Relaxed structures: CdZn4SeTe4

In CdZn4SeTe4, every Zn atom was replaced by Mg, Hg or Pb. Each began in the structure of CdZn4SeTe4, and the atoms and the lattice relaxed within its symmetry.

CdZn4SeTe4 (Imm2), relaxed in r2SCAN (our DFT code):
{"group": "Imm2", "cell": {"a": 4.328, "b": 21.542, "c": 6.127}, "sites": [["Cd", "2a", 0, 0, 0.9993], ["Se", "2b", 0, 0.5, 0.245], ["Te", "4d", 0, 0.1029, 0.2838], ["Te", "4d", 0, 0.3026, 0.2838], ["Zn", "4d", 0, 0.2028, 0.033], ["Zn", "4d", 0, 0.4031, 0.0308]]}

CdZn4SeTe4 (Imm2), relaxed in PBEsol (our DFT code):
{"group": "Imm2", "cell": {"a": 4.294, "b": 21.375, "c": 6.075}, "sites": [["Cd", "2a", 0, 0, 0.0001], ["Se", "2b", 0, 0.5, 0.2463], ["Te", "4d", 0, 0.1029, 0.2835], ["Te", "4d", 0, 0.3027, 0.2835], ["Zn", "4d", 0, 0.2029, 0.0326], ["Zn", "4d", 0, 0.4032, 0.0307]]}

CdZn4SeTe4 (Imm2), relaxed in LDA (VASP):
{"group": "Imm2", "cell": {"a": 4.252, "b": 21.163, "c": 6.014}, "sites": [["Cd", "2a", 0, 0, 0.9997], ["Se", "2b", 0, 0.5, 0.7542], ["Te", "4d", 0, 0.103, 0.7163], ["Te", "4d", 0, 0.3026, 0.7165], ["Zn", "4d", 0, 0.2028, 0.9675], ["Zn", "4d", 0, 0.4031, 0.9691]]}

CdZn4SeTe4 (Imm2), relaxed in SG4 (VASP):
{"group": "Imm2", "cell": {"a": 4.294, "b": 21.369, "c": 6.076}, "sites": [["Cd", "2a", 0, 0, 0.0004], ["Se", "2b", 0, 0.5, 0.2459], ["Te", "4d", 0, 0.1031, 0.2837], ["Te", "4d", 0, 0.3027, 0.2835], ["Zn", "4d", 0, 0.203, 0.0324], ["Zn", "4d", 0, 0.4032, 0.0307]]}

CdZn4SeTe4 (Imm2), relaxed in r2SCAN+rVV10 (our DFT code):
{"group": "Imm2", "cell": {"a": 4.304, "b": 21.424, "c": 6.095}, "sites": [["Cd", "2a", 0, 0, 0.9993], ["Se", "2b", 0, 0.5, 0.245], ["Te", "4d", 0, 0.103, 0.2837], ["Te", "4d", 0, 0.3027, 0.2839], ["Zn", "4d", 0, 0.203, 0.033], ["Zn", "4d", 0, 0.4032, 0.0307]]}

CdZn4SeTe4 (Imm2), relaxed in r2SCANh (our DFT code):
{"group": "Imm2", "cell": {"a": 4.322, "b": 21.526, "c": 6.126}, "sites": [["Cd", "2a", 0, 0, 0.0005], ["Se", "2b", 0, 0.5, 0.7543], ["Te", "4d", 0, 0.1028, 0.7164], ["Te", "4d", 0, 0.3026, 0.7165], ["Zn", "4d", 0, 0.2027, 0.9671], ["Zn", "4d", 0, 0.4032, 0.9691]]}

CdMg4SeTe4 (Imm2), relaxed in PBEsol (our DFT code):
{"group": "Imm2", "cell": {"a": 4.497, "b": 22.526, "c": 6.331}, "sites": [["Cd", "2a", 0, 0, 0.0036], ["Mg", "4d", 0, 0.2006, 0.0306], ["Mg", "4d", 0, 0.4072, 0.0344], ["Se", "2b", 0, 0.5, 0.2719], ["Te", "4d", 0, 0.0981, 0.2765], ["Te", "4d", 0, 0.3031, 0.2743]]}

CdMg4SeTe4 (Imm2), relaxed in r2SCAN+rVV10 (our DFT code):
{"group": "Imm2", "cell": {"a": 4.504, "b": 22.515, "c": 6.34}, "sites": [["Cd", "2a", 0, 0, 0.0025], ["Mg", "4d", 0, 0.2007, 0.0308], ["Mg", "4d", 0, 0.4069, 0.0343], ["Se", "2b", 0, 0.5, 0.2685], ["Te", "4d", 0, 0.0985, 0.2775], ["Te", "4d", 0, 0.3031, 0.2754]]}

CdMg4SeTe4 (Imm2), relaxed in r2SCANh (our DFT code):
{"group": "Imm2", "cell": {"a": 4.515, "b": 22.57, "c": 6.361}, "sites": [["Cd", "2a", 0, 0, 0.003], ["Mg", "4d", 0, 0.2007, 0.0306], ["Mg", "4d", 0, 0.4068, 0.0343], ["Se", "2b", 0, 0.5, 0.2681], ["Te", "4d", 0, 0.0985, 0.2776], ["Te", "4d", 0, 0.303, 0.2755]]}

CdMg4SeTe4 (Imm2), relaxed in HSE06 (our DFT code):
{"group": "Imm2", "cell": {"a": 4.522, "b": 22.606, "c": 6.374}, "sites": [["Cd", "2a", 0, 0, 0.9968], ["Mg", "4d", 0, 0.2007, 0.9694], ["Mg", "4d", 0, 0.4066, 0.9659], ["Se", "2b", 0, 0.5, 0.7321], ["Te", "4d", 0, 0.0987, 0.7224], ["Te", "4d", 0, 0.3029, 0.7243]]}

CdMg4SeTe4 (Imm2), relaxed in LDA (SIESTA):
{"group": "Imm2", "cell": {"a": 4.471, "b": 22.415, "c": 6.289}, "sites": [["Cd", "2a", 0, 0, 0.0032], ["Mg", "4d", 0, 0.2005, 0.0312], ["Mg", "4d", 0, 0.4071, 0.0341], ["Se", "2b", 0, 0.5, 0.2727], ["Te", "4d", 0, 0.0979, 0.276], ["Te", "4d", 0, 0.3032, 0.2743]]}

CdHg4SeTe4 (Imm2), relaxed in PBEsol (our DFT code):
{"group": "Imm2", "cell": {"a": 4.552, "b": 22.719, "c": 6.415}, "sites": [["Cd", "2a", 0, 0, 0.9979], ["Hg", "4d", 0, 0.201, 0.0351], ["Hg", "4d", 0, 0.4055, 0.029], ["Se", "2b", 0, 0.5, 0.2787], ["Te", "4d", 0, 0.0968, 0.273], ["Te", "4d", 0, 0.303, 0.2781]]}

CdHg4SeTe4 (Imm2), relaxed in r2SCAN+rVV10 (our DFT code):
{"group": "Imm2", "cell": {"a": 4.564, "b": 22.784, "c": 6.429}, "sites": [["Cd", "2a", 0, 0, 0.996], ["Hg", "4d", 0, 0.202, 0.0374], ["Hg", "4d", 0, 0.4058, 0.0273], ["Se", "2b", 0, 0.5, 0.2787], ["Te", "4d", 0, 0.0968, 0.272], ["Te", "4d", 0, 0.3037, 0.2795]]}

CdHg4SeTe4 (Imm2), relaxed in r2SCANh (our DFT code):
{"group": "Imm2", "cell": {"a": 4.581, "b": 22.862, "c": 6.45}, "sites": [["Cd", "2a", 0, 0, 0.0026], ["Hg", "4d", 0, 0.2016, 0.9645], ["Hg", "4d", 0, 0.4055, 0.9722], ["Se", "2b", 0, 0.5, 0.7215], ["Te", "4d", 0, 0.097, 0.7268], ["Te", "4d", 0, 0.3032, 0.7209]]}

CdHg4SeTe4 (Imm2), relaxed in HSE06 (our DFT code):
{"group": "Imm2", "cell": {"a": 4.591, "b": 22.909, "c": 6.469}, "sites": [["Cd", "2a", 0, 0, 0.0013], ["Hg", "4d", 0, 0.2011, 0.9658], ["Hg", "4d", 0, 0.4053, 0.9713], ["Se", "2b", 0, 0.5, 0.7224], ["Te", "4d", 0, 0.0971, 0.7261], ["Te", "4d", 0, 0.3029, 0.7214]]}

CdHg4SeTe4 (Imm2), relaxed in LDA (SIESTA):
{"group": "Imm2", "cell": {"a": 4.516, "b": 22.499, "c": 6.36}, "sites": [["Cd", "2a", 0, 0, 0.9989], ["Hg", "4d", 0, 0.2011, 0.034], ["Hg", "4d", 0, 0.4064, 0.0289], ["Se", "2b", 0, 0.5, 0.2815], ["Te", "4d", 0, 0.0969, 0.2731], ["Te", "4d", 0, 0.3034, 0.2773]]}

CdPb4SeTe4 (Imm2), relaxed in PBEsol (our DFT code):
{"group": "Imm2", "cell": {"a": 4.513, "b": 30.907, "c": 4.58}, "sites": [["Cd", "2a", 0, 0, 0.9886], ["Pb", "4d", 0, 0.1976, 0.1595], ["Pb", "4d", 0, 0.4058, 0.1619], ["Se", "2b", 0, 0.5, 0.1702], ["Te", "4d", 0, 0.0903, 0.1815], ["Te", "4d", 0, 0.3006, 0.1712]]}

CdPb4SeTe4 (Imm2), relaxed in LDA (VASP):
{"group": "Imm2", "cell": {"a": 4.473, "b": 30.629, "c": 4.537}, "sites": [["Cd", "2a", 0, 0, 0.9882], ["Pb", "4d", 0, 0.1975, 0.1609], ["Pb", "4d", 0, 0.4057, 0.1623], ["Se", "2b", 0, 0.5, 0.1656], ["Te", "4d", 0, 0.0902, 0.1814], ["Te", "4d", 0, 0.3007, 0.1721]]}

CdPb4SeTe4 (Imm2), relaxed in SG4 (VASP):
{"group": "Imm2", "cell": {"a": 4.502, "b": 30.807, "c": 4.554}, "sites": [["Cd", "2a", 0, 0, 0.0226], ["Pb", "4d", 0, 0.1972, 0.8375], ["Pb", "4d", 0, 0.4054, 0.8284], ["Se", "2b", 0, 0.5, 0.8474], ["Te", "4d", 0, 0.0902, 0.8165], ["Te", "4d", 0, 0.3005, 0.8291]]}

CdPb4SeTe4 (Imm2), relaxed in r2SCAN+rVV10 (our DFT code):
{"group": "Imm2", "cell": {"a": 4.545, "b": 31.125, "c": 4.618}, "sites": [["Cd", "2a", 0, 0, 0.9981], ["Pb", "4d", 0, 0.1981, 0.1549], ["Pb", "4d", 0, 0.4064, 0.1561], ["Se", "2b", 0, 0.5, 0.1785], ["Te", "4d", 0, 0.0901, 0.1832], ["Te", "4d", 0, 0.3006, 0.1711]]}

CdPb4SeTe4 (Imm2), relaxed in r2SCANh (our DFT code):
{"group": "Imm2", "cell": {"a": 4.565, "b": 31.281, "c": 4.699}, "sites": [["Cd", "2a", 0, 0, 0.9936], ["Pb", "4d", 0, 0.199, 0.8592], ["Pb", "4d", 0, 0.4075, 0.8564], ["Se", "2b", 0, 0.5, 0.8021], ["Te", "4d", 0, 0.0895, 0.8099], ["Te", "4d", 0, 0.3004, 0.8231]]}

CdPb4SeTe4 (Imm2), relaxed in HSE06 (our DFT code):
{"group": "Imm2", "cell": {"a": 4.566, "b": 31.277, "c": 4.683}, "sites": [["Cd", "2a", 0, 0, 0.0034], ["Pb", "4d", 0, 0.1989, 0.1444], ["Pb", "4d", 0, 0.4071, 0.1465], ["Se", "2b", 0, 0.5, 0.1957], ["Te", "4d", 0, 0.0899, 0.1883], ["Te", "4d", 0, 0.3004, 0.1749]]}
